Relaxed structures from a DFT study of gaseous GeMe2(SiH3); name: dimethyl(silyl)germanium

They can include metastable forms and fragments. An ion may have rearranged or come apart. Learned potentials proposed many of the starting structures.

The neutral form of GeMe2(SiH3) (2 C, 1 Ge, 9 H and 1 Si atoms, doublet), relaxed in ωB97X-D3(BJ):
13
pbc="F F F"
Ge 0.097 -0.628 0.25
C 0.975 -0.748 -1.501
H 1.112 0.263 -1.918
H 1.965 -1.218 -1.404
H 0.373 -1.338 -2.207
C 1.206 0.465 1.446
H 2.199 0.01 1.573
H 0.737 0.569 2.435
H 1.339 1.47 1.014
Si -2.126 0.165 0.099
H -2.743 0.184 1.453
H -2.922 -0.737 -0.775
H -2.212 1.545 -0.464

The cation of GeMe2(SiH3) (2 C, 1 Ge, 9 H and 1 Si atoms, charge +1, singlet), relaxed in ωB97X-D3(BJ):
13
pbc="F F F"
Ge 0.098 0.028 0.008
C 1.037 -0.17 -1.646
H 1.224 0.851 -2.03
H 2.015 -0.65 -1.489
H 0.448 -0.714 -2.397
C 1.197 0.303 1.549
H 1.443 -0.7 1.947
H 0.67 0.859 2.336
H 2.141 0.798 1.279
Si -2.287 -0.117 0.108
H -2.701 0.475 1.396
H -2.519 -1.577 0.023
H -2.765 0.615 -1.084

The anion of GeMe2(SiH3) (2 C, 1 Ge, 9 H and 1 Si atoms, charge -1, singlet), relaxed in ωB97X-D3(BJ):
13
pbc="F F F"
Ge 0.181 -1.134 0.457
C 0.891 -0.738 -1.417
H 0.818 0.332 -1.684
H 1.954 -1.033 -1.473
H 0.344 -1.323 -2.178
C 1.112 0.427 1.387
H 2.187 0.197 1.499
H 0.701 0.585 2.4
H 1.022 1.375 0.825
Si -1.881 0.086 0.113
H -2.702 0.321 1.359
H -2.872 -0.574 -0.816
H -1.755 1.48 -0.471
